Relaxed structures from a DFT study of F on O's site next to N on O's site in Y2O3 (Ia-3)

They can include metastable forms, forms that only their symmetry keeps from distorting, and reference structures, such as a clean host or a free molecule. Many lattices were held, and may come from another functional. Learned potentials proposed many of the starting structures, and made any amorphous part.

A supercell with the defect (1 F, 1 N, 46 O and 32 Y atoms), relaxed in HSE06:
80
Lattice="0 10.6089 0 0 0 -10.6089 -10.6089 0 0" pbc="T T T"
Y -7.949 2.988 -10.608
Y -7.832 8.298 -10.571
Y -0.03 0.093 -10.529
O -3.804 3.931 -9.558
O -9.124 6.677 -9.563
O -1.477 9.252 -9.561
O -6.801 1.384 -9.547
O -1.045 1.512 -9.221
O -9.564 3.804 -9.235
O -4.259 6.801 -9.223
O -6.33 9.11 -9.184
O -9.218 9.571 -9.169
O -3.913 1.065 -9.105
O -6.682 4.258 -9.119
O -1.375 6.359 -9.12
Y -5.301 2.647 -8.305
Y -10.596 7.963 -8.316
Y -7.601 0.006 -7.957
Y -8.298 5.313 -7.968
Y -2.999 5.31 -7.959
Y -2.321 0.005 -7.946
Y -10.605 2.663 -7.6
Y -5.3 7.951 -7.591
O -9.234 1.042 -6.809
O -1.376 4.261 -6.8
O -6.684 6.353 -6.792
O -3.927 9.565 -6.794
O -6.347 1.49 -6.688
O -4.257 3.816 -6.68
O -9.562 6.808 -6.678
O -1.039 9.123 -6.682
O -9.118 3.936 -6.364
O -1.491 1.38 -6.347
O -3.806 6.682 -6.344
O -6.805 9.235 -6.329
Y -10.603 0.011 -5.298
Y -5.303 0.002 -5.301
Y -7.952 2.323 -5.323
Y -2.656 3.001 -5.306
Y -10.604 5.29 -5.321
Y -5.307 5.306 -5.301
Y -7.951 7.614 -5.286
Y -2.663 8.315 -5.317
O -3.811 1.381 -4.262
O -6.795 3.932 -4.264
O -1.493 6.681 -4.272
O -9.136 9.224 -4.203
O -9.568 1.53 -3.957
O -6.686 1.086 -3.853
O -1.051 3.817 -3.931
O -6.36 6.781 -3.928
O -4.248 9.123 -3.941
O -3.925 4.262 -3.809
O -9.244 6.336 -3.815
O -1.379 9.558 -3.816
Y -0.059 7.899 -3.085
Y -5.298 2.656 -3.004
Y -8.212 0.039 -2.678
Y -7.605 5.294 -2.646
Y -2.315 5.296 -2.643
Y -3.002 10.607 -2.648
Y -10.608 2.65 -2.315
Y -5.332 7.986 -2.307
O -1.37 1.039 -1.478
O -9.233 4.246 -1.495
O -3.904 6.339 -1.468
N -6.732 9.542 -1.484
O -4.244 1.51 -1.386
O -6.349 3.792 -1.38
O -1.017 6.821 -1.39
F -9.682 9.083 -1.354
O -9.132 1.353 -1.05
O -1.495 3.931 -1.049
O -6.793 6.63 -1.022
O -3.776 9.237 -1.049
Y -2.677 2.314 -0.001
Y -10.602 5.303 0.001
Y -5.292 5.297 -0.005
Y -2.656 7.617 -0.004
Y -5.337 10.595 -0.048

A supercell with the defect (1 F, 1 N, 46 O and 32 Y atoms), relaxed in PBEsol:
80
Lattice="0 10.6089 0 0 0 -10.6089 -10.6089 0 0" pbc="T T T"
Y -7.949 2.991 -10.608
Y -7.831 8.301 -10.57
Y -0.029 0.093 -10.528
O -3.807 3.93 -9.557
O -9.129 6.677 -9.563
O -1.475 9.251 -9.562
O -6.797 1.386 -9.546
O -1.045 1.508 -9.219
O -9.564 3.808 -9.234
O -4.259 6.797 -9.222
O -6.328 9.116 -9.185
O -9.215 9.57 -9.168
O -3.91 1.067 -9.109
O -6.684 4.257 -9.123
O -1.377 6.359 -9.125
Y -5.301 2.647 -8.308
Y -10.597 7.963 -8.32
Y -7.598 0.007 -7.956
Y -8.302 5.313 -7.968
Y -3.002 5.31 -7.959
Y -2.318 0.005 -7.946
Y -10.606 2.663 -7.597
Y -5.301 7.951 -7.588
O -9.232 1.043 -6.804
O -1.379 4.26 -6.797
O -6.687 6.354 -6.788
O -3.926 9.566 -6.79
O -6.348 1.487 -6.688
O -4.257 3.821 -6.682
O -9.562 6.804 -6.679
O -1.039 9.127 -6.684
O -9.121 3.934 -6.366
O -1.487 1.381 -6.347
O -3.811 6.684 -6.344
O -6.801 9.234 -6.33
Y -10.603 0.01 -5.298
Y -5.304 0.002 -5.299
Y -7.953 2.32 -5.323
Y -2.657 3.004 -5.307
Y -10.604 5.291 -5.322
Y -5.308 5.307 -5.301
Y -7.952 7.611 -5.285
Y -2.663 8.318 -5.317
O -3.816 1.383 -4.262
O -6.792 3.932 -4.264
O -1.489 6.682 -4.272
O -9.137 9.223 -4.2
O -9.569 1.525 -3.956
O -6.689 1.089 -3.851
O -1.052 3.82 -3.93
O -6.363 6.779 -3.926
O -4.247 9.126 -3.939
O -3.924 4.263 -3.814
O -9.243 6.335 -3.819
O -1.381 9.557 -3.821
Y -0.058 7.9 -3.085
Y -5.297 2.657 -3.007
Y -8.217 0.039 -2.677
Y -7.602 5.294 -2.646
Y -2.311 5.296 -2.644
Y -3.005 10.607 -2.649
Y 0.001 2.649 -2.312
Y -5.33 7.984 -2.305
O -1.371 1.038 -1.475
O -9.231 4.244 -1.491
O -3.902 6.339 -1.466
N -6.73 9.54 -1.479
O -4.242 1.506 -1.389
O -6.349 3.798 -1.382
O -1.017 6.816 -1.392
F -9.677 9.089 -1.355
O -9.132 1.354 -1.051
O -1.492 3.928 -1.051
O -3.783 9.235 -1.051
O -6.789 6.632 -1.022
Y -2.676 2.31 -0.001
Y -10.602 5.302 0.001
Y -5.292 5.297 -0.005
Y -2.657 7.613 -0.004
Y -5.335 10.596 -0.048

A supercell with the defect (1 F, 1 N, 46 O and 32 Y atoms), relaxed in RPBE:
80
Lattice="0 10.6089 0 0 0 -10.6089 -10.6089 0 0" pbc="T T T"
Y -7.832 8.296 -10.571
Y -0.027 0.097 -10.524
O -6.81 1.382 -9.553
O -3.794 3.935 -9.564
O -9.117 6.675 -9.572
O -1.487 9.256 -9.569
O -1.042 1.524 -9.223
O -9.571 3.795 -9.239
O -4.266 6.811 -9.227
O -6.321 9.106 -9.187
O -9.219 9.577 -9.155
O -3.917 1.058 -9.099
O -6.679 4.264 -9.11
O -1.372 6.353 -9.111
Y -5.301 2.647 -8.303
Y -10.596 7.964 -8.314
Y -7.603 0.006 -7.956
Y -8.295 5.315 -7.97
Y -2.996 5.311 -7.96
Y -2.325 0.005 -7.946
Y -10.605 2.663 -7.601
Y -5.3 7.95 -7.593
O -9.236 1.035 -6.818
O -1.374 4.267 -6.81
O -6.682 6.348 -6.802
O -3.931 9.572 -6.802
O -6.34 1.499 -6.684
O -4.264 3.808 -6.678
O -9.569 6.819 -6.674
O -1.032 9.114 -6.68
O -9.107 3.94 -6.36
O -1.499 1.376 -6.341
O -3.797 6.679 -6.337
O -6.815 9.239 -6.321
Y -10.601 0.009 -5.298
Y -5.303 0.002 -5.299
Y -7.952 2.326 -5.323
Y -2.656 2.999 -5.308
Y -10.604 5.29 -5.322
Y -5.307 5.307 -5.302
Y -7.953 7.617 -5.284
Y -2.662 8.313 -5.318
O -3.802 1.378 -4.269
O -6.805 3.937 -4.272
O -1.501 6.678 -4.278
O -9.125 9.225 -4.203
O -9.575 1.537 -3.962
O -1.045 3.808 -3.935
O -6.355 6.791 -3.931
O -4.254 9.113 -3.943
O -6.682 1.083 -3.84
O -3.928 4.271 -3.802
O -9.247 6.327 -3.806
O -1.375 9.565 -3.808
Y -0.059 7.898 -3.082
Y -5.296 2.659 -3.002
Y -8.209 0.036 -2.674
Y -7.609 5.294 -2.647
Y -2.317 5.297 -2.644
Y -2.998 10.607 -2.649
Y 0.001 2.647 -2.319
Y -5.331 7.985 -2.31
O -1.365 1.029 -1.488
O -9.237 4.25 -1.505
O -3.908 6.335 -1.479
N -6.729 9.541 -1.488
O -4.25 1.519 -1.386
O -6.342 3.784 -1.378
O -1.01 6.829 -1.385
F -9.687 9.07 -1.344
O -9.119 1.348 -1.043
O -1.505 3.932 -1.044
O -6.805 6.625 -1.015
O -3.77 9.241 -1.043
Y -5.339 10.596 -0.051
Y -2.677 2.315 -0.002
Y -7.95 2.986 0
Y -10.603 5.302 0
Y -5.292 5.296 -0.006
Y -2.656 7.621 -0.003

A supercell with the defect (1 F, 1 N, 46 O and 32 Y atoms), relaxed in r2SCAN:
80
Lattice="0 10.6089 0 0 0 -10.6089 -10.6089 0 0" pbc="T T T"
Y -7.835 8.295 -10.571
Y -0.027 0.088 -10.531
O -3.803 3.929 -9.559
O -9.125 6.68 -9.566
O -1.478 9.25 -9.564
O -6.8 1.386 -9.549
O -1.044 1.513 -9.221
O -9.567 3.803 -9.235
O -4.264 6.799 -9.222
O -6.325 9.116 -9.183
O -9.216 9.573 -9.165
O -3.913 1.062 -9.108
O -6.685 4.258 -9.12
O -1.377 6.356 -9.12
Y -5.301 2.647 -8.304
Y -10.597 7.963 -8.314
Y -7.602 0.006 -7.956
Y -8.297 5.313 -7.968
Y -2.998 5.31 -7.959
Y -2.322 0.006 -7.947
Y -10.606 2.663 -7.602
Y -5.3 7.952 -7.592
O -9.232 1.042 -6.809
O -1.379 4.262 -6.8
O -6.688 6.352 -6.792
O -3.926 9.57 -6.793
O -6.344 1.491 -6.688
O -4.261 3.817 -6.681
O -9.566 6.808 -6.678
O -1.035 9.126 -6.684
O -9.118 3.936 -6.364
O -1.492 1.382 -6.346
O -3.806 6.684 -6.343
O -6.806 9.235 -6.324
Y -10.603 0.012 -5.299
Y -5.304 0.002 -5.299
Y -7.952 2.326 -5.324
Y -2.657 3.001 -5.307
Y -10.605 5.291 -5.321
Y -5.307 5.308 -5.301
Y -7.953 7.615 -5.285
Y -2.662 8.314 -5.318
O -3.812 1.382 -4.265
O -6.795 3.933 -4.266
O -1.493 6.682 -4.274
O -9.138 9.222 -4.203
O -9.572 1.531 -3.957
O -6.689 1.087 -3.851
O -1.05 3.82 -3.929
O -6.359 6.783 -3.926
O -4.248 9.12 -3.941
O -3.924 4.267 -3.81
O -9.242 6.332 -3.814
O -1.379 9.56 -3.817
Y -0.056 7.902 -3.08
Y -5.298 2.657 -3.003
Y -8.216 0.037 -2.676
Y -7.607 5.294 -2.646
Y -2.316 5.299 -2.644
Y -3 10.607 -2.649
Y 0 2.649 -2.317
Y -5.329 7.983 -2.309
O -1.37 1.034 -1.48
O -9.231 4.245 -1.494
O -3.904 6.339 -1.469
N -6.731 9.542 -1.486
O -4.245 1.51 -1.389
O -6.346 3.792 -1.381
O -1.012 6.823 -1.388
F -9.677 9.068 -1.346
O -9.132 1.35 -1.048
O -1.495 3.929 -1.048
O -6.795 6.627 -1.018
O -3.773 9.237 -1.048
Y -2.675 2.314 -0.002
Y -7.95 2.985 0
Y -10.602 5.302 0.001
Y -5.292 5.295 -0.005
Y -2.656 7.618 -0.002
Y -5.334 10.596 -0.047
